Relaxed surfaces of CuSiGaTe4 (I-4)

Miller indices refer to the conventional cell with roughly a = 5.8 Å, c = 11.8 Å. A slab's termination, or an adsorbate's site, needn't be the most stable one. Unless it was free, the lattice is the bulk crystal's, which may come from another functional.

A (100) slab (3 Cu, 3 Ga, 3 Si and 12 Te atoms), relaxed in r2SCAN+rVV10:
21
Lattice="5.8527 0 0 0 11.5897 0 0 0 23.3085" pbc="T T F"
Te 4.95 1.894 7.189
Te 1.095 3.944 7.332
Si 5.417 5.906 8.59
Ga 3.062 2.898 8.862
Cu 5.482 0.381 9.083
Te 1.482 7.2 9.934
Te 4.27 9.98 10.036
Te 1.491 1.391 10.371
Te 4.511 4.347 10.44
Cu 2.926 5.927 11.654
Ga 0 8.514 11.654
Si 2.926 11.376 11.654
Te 4.362 1.391 12.937
Te 1.342 4.347 12.869
Te 1.583 9.98 13.272
Te 4.371 7.2 13.375
Cu 0.37 0.381 14.225
Ga 2.791 2.898 14.447
Si 0.436 5.906 14.718
Te 4.758 3.944 15.977
Te 0.902 1.894 16.12

A (100) slab with CO added as an adsorbate (1 C, 6 Cu, 6 Ga, 1 O, 6 Si and 24 Te atoms), relaxed in r2SCAN+rVV10 with the first 24 atoms held:
44
Lattice="-11.7055 0 0 -5.8527 -11.5897 0 0 0 23.3085" pbc="T T F"
Te -12.608 -9.696 5.939
Te -6.755 -9.696 5.939
Te -10.61 -7.645 6.082
Te -4.758 -7.645 6.082
Si -12.141 -5.683 7.34
Si -6.289 -5.683 7.34
Ga -14.497 -8.692 7.612
Ga -8.644 -8.692 7.612
Cu -12.076 -11.209 7.833
Cu -6.223 -11.209 7.833
Te -10.224 -4.39 8.684
Te -4.371 -4.39 8.684
Te -7.436 -1.61 8.786
Te -1.583 -1.61 8.786
Te -16.068 -10.199 9.121
Te -10.215 -10.199 9.121
Te -13.047 -7.242 9.19
Te -7.194 -7.242 9.19
Cu -8.779 -5.663 10.404
Cu -2.926 -5.663 10.404
Ga -11.705 -3.075 10.404
Ga -5.853 -3.075 10.404
Si -8.779 -0.213 10.404
Si -2.926 -0.213 10.404
Te -4.56 -7.275 11.541
Te -7.334 -10.148 11.595
Te -13.138 -10.327 11.848
Te -10.167 -7.291 11.861
Te -10.131 -1.63 12.01
Te -4.275 -1.642 11.972
Te -7.324 -4.411 12.124
Te -13.299 -4.288 12.137
Cu -17.244 -11.242 12.912
Si -12.069 -6.284 12.977
Ga -14.867 -8.762 13.131
Si -5.395 -5.738 13.447
Ga -8.892 -9.128 13.513
Cu -5.863 -0.19 13.491
C -6.96 -1.271 14.496
Te -6.887 -7.714 14.733
Te -13.331 -7.321 14.764
Te -4.967 -9.79 14.85
Te -10.255 -10.452 15.1
O -7.661 -1.759 15.247

A (100) slab with CO added as an adsorbate (1 C, 6 Cu, 6 Ga, 1 O, 6 Si and 24 Te atoms), relaxed in r2SCAN+rVV10 with the first 24 atoms held:
44
Lattice="-11.7055 0 0 -5.8527 -11.5897 0 0 0 23.3085" pbc="T T F"
Te -12.608 -9.696 5.939
Te -6.755 -9.696 5.939
Te -10.61 -7.645 6.082
Te -4.758 -7.645 6.082
Si -12.141 -5.683 7.34
Si -6.289 -5.683 7.34
Ga -14.497 -8.692 7.612
Ga -8.644 -8.692 7.612
Cu -12.076 -11.209 7.833
Cu -6.223 -11.209 7.833
Te -10.224 -4.39 8.684
Te -4.371 -4.39 8.684
Te -7.436 -1.61 8.786
Te -1.583 -1.61 8.786
Te -16.068 -10.199 9.121
Te -10.215 -10.199 9.121
Te -13.047 -7.242 9.19
Te -7.194 -7.242 9.19
Cu -8.779 -5.663 10.404
Cu -2.926 -5.663 10.404
Ga -11.705 -3.075 10.404
Ga -5.853 -3.075 10.404
Si -8.779 -0.213 10.404
Si -2.926 -0.213 10.404
Te -13.166 -10.215 11.716
Te -7.317 -10.223 11.737
Te -10.279 -7.353 11.733
Te -4.44 -7.385 11.7
Te -10.129 -1.66 11.976
Te -4.288 -1.651 11.978
Te -13.295 -4.275 12.14
Te -7.473 -4.275 12.122
Si -12.096 -6.308 12.958
Cu -17.206 -11.294 13.067
Cu -11.371 -11.29 13.067
Si -6.16 -6.246 13.084
Ga -14.851 -9.064 13.463
Ga -8.988 -9.063 13.499
C -5.057 -5.217 14.218
Te -13.263 -7.33 14.795
Te -7.4 -7.384 14.861
O -4.37 -4.585 14.862
Te -16.114 -10.431 15.114
Te -10.29 -10.421 15.12

A (100) slab (6 Cu, 6 Ga, 6 Si and 24 Te atoms), relaxed in r2SCAN+rVV10 with the first 24 atoms held:
42
Lattice="-11.7055 0 0 -5.8527 -11.5897 0 0 0 23.3085" pbc="T T F"
Te -12.608 -9.696 5.939
Te -6.755 -9.696 5.939
Te -10.61 -7.645 6.082
Te -4.758 -7.645 6.082
Si -12.141 -5.683 7.34
Si -6.289 -5.683 7.34
Ga -14.497 -8.692 7.612
Ga -8.644 -8.692 7.612
Cu -12.076 -11.209 7.833
Cu -6.223 -11.209 7.833
Te -10.224 -4.39 8.684
Te -4.371 -4.39 8.684
Te -7.436 -1.61 8.786
Te -1.583 -1.61 8.786
Te -16.068 -10.199 9.121
Te -10.215 -10.199 9.121
Te -13.047 -7.242 9.19
Te -7.194 -7.242 9.19
Cu -8.779 -5.663 10.404
Cu -2.926 -5.663 10.404
Ga -11.705 -3.075 10.404
Ga -5.853 -3.075 10.404
Si -8.779 -0.213 10.404
Si -2.926 -0.213 10.404
Te -4.579 -7.255 11.539
Te -7.348 -10.137 11.605
Te -13.196 -10.309 11.878
Te -10.152 -7.276 11.883
Te -4.265 -1.653 11.978
Te -10.147 -1.615 12.011
Te -7.339 -4.39 12.127
Te -13.3 -4.286 12.138
Cu -17.25 -11.217 12.917
Si -12.066 -6.28 12.985
Cu -11.303 -11.326 13.164
Ga -14.893 -8.712 13.155
Si -5.404 -5.708 13.441
Ga -8.876 -9.101 13.538
Te -6.885 -7.665 14.742
Te -13.32 -7.313 14.782
Te -4.986 -9.757 14.861
Te -10.197 -10.407 15.179

A (100) slab (6 Cu, 6 Ga, 6 Si and 24 Te atoms), relaxed in HSE06+D4 with the first 24 atoms held:
42
Lattice="-11.7055 0 0 -5.8527 -11.5897 0 0 0 23.3085" pbc="T T F"
Te -12.608 -9.696 5.939
Te -6.755 -9.696 5.939
Te -10.61 -7.645 6.082
Te -4.758 -7.645 6.082
Si -12.141 -5.683 7.34
Si -6.289 -5.683 7.34
Ga -14.497 -8.692 7.612
Ga -8.644 -8.692 7.612
Cu -12.076 -11.209 7.833
Cu -6.223 -11.209 7.833
Te -10.224 -4.39 8.684
Te -4.371 -4.39 8.684
Te -7.436 -1.61 8.786
Te -1.583 -1.61 8.786
Te -16.068 -10.199 9.121
Te -10.215 -10.199 9.121
Te -13.047 -7.242 9.19
Te -7.194 -7.242 9.19
Cu -8.779 -5.663 10.404
Cu -2.926 -5.663 10.404
Ga -11.705 -3.075 10.404
Ga -5.853 -3.075 10.404
Si -8.779 -0.213 10.404
Si -2.926 -0.213 10.404
Te -7.341 -10.114 11.527
Te -4.608 -7.287 11.464
Te -13.207 -10.294 11.816
Te -10.204 -7.318 11.788
Te -4.239 -1.666 11.956
Te -10.127 -1.63 11.987
Te -7.305 -4.4 12.125
Te -13.287 -4.275 12.146
Cu -17.267 -11.225 12.873
Si -12.114 -6.332 12.866
Cu -11.313 -11.317 13.125
Ga -14.913 -8.713 13.07
Ga -8.864 -9.079 13.444
Si -5.348 -5.72 13.36
Te -6.864 -7.637 14.632
Te -13.322 -7.345 14.691
Te -4.996 -9.691 14.81
Te -10.159 -10.35 15.118

A (100) slab with CO added as an adsorbate (1 C, 6 Cu, 6 Ga, 1 O, 6 Si and 24 Te atoms), relaxed in HSE06+D4 with the first 24 atoms held:
44
Lattice="-11.7055 0 0 -5.8527 -11.5897 0 0 0 23.3085" pbc="T T F"
Te -12.608 -9.696 5.939
Te -6.755 -9.696 5.939
Te -10.61 -7.645 6.082
Te -4.758 -7.645 6.082
Si -12.141 -5.683 7.34
Si -6.289 -5.683 7.34
Ga -14.497 -8.692 7.612
Ga -8.644 -8.692 7.612
Cu -12.076 -11.209 7.833
Cu -6.223 -11.209 7.833
Te -10.224 -4.39 8.684
Te -4.371 -4.39 8.684
Te -7.436 -1.61 8.786
Te -1.583 -1.61 8.786
Te -16.068 -10.199 9.121
Te -10.215 -10.199 9.121
Te -13.047 -7.242 9.19
Te -7.194 -7.242 9.19
Cu -8.779 -5.663 10.404
Cu -2.926 -5.663 10.404
Ga -11.705 -3.075 10.404
Ga -5.853 -3.075 10.404
Si -8.779 -0.213 10.404
Si -2.926 -0.213 10.404
Te -7.338 -10.123 11.527
Te -4.603 -7.297 11.463
Te -13.153 -10.313 11.797
Te -10.213 -7.327 11.779
Te -4.254 -1.65 11.953
Te -10.115 -1.643 11.982
Te -7.3 -4.407 12.124
Te -13.287 -4.272 12.147
Cu -17.261 -11.248 12.859
Si -12.109 -6.328 12.869
Ga -14.887 -8.745 13.036
Ga -8.898 -9.121 13.426
Si -5.362 -5.752 13.371
Cu -5.846 -0.153 13.451
C -6.978 -1.248 14.472
Te -6.879 -7.695 14.625
Te -13.338 -7.346 14.679
Te -4.977 -9.72 14.789
Te -10.23 -10.4 15.061
O -7.681 -1.748 15.198
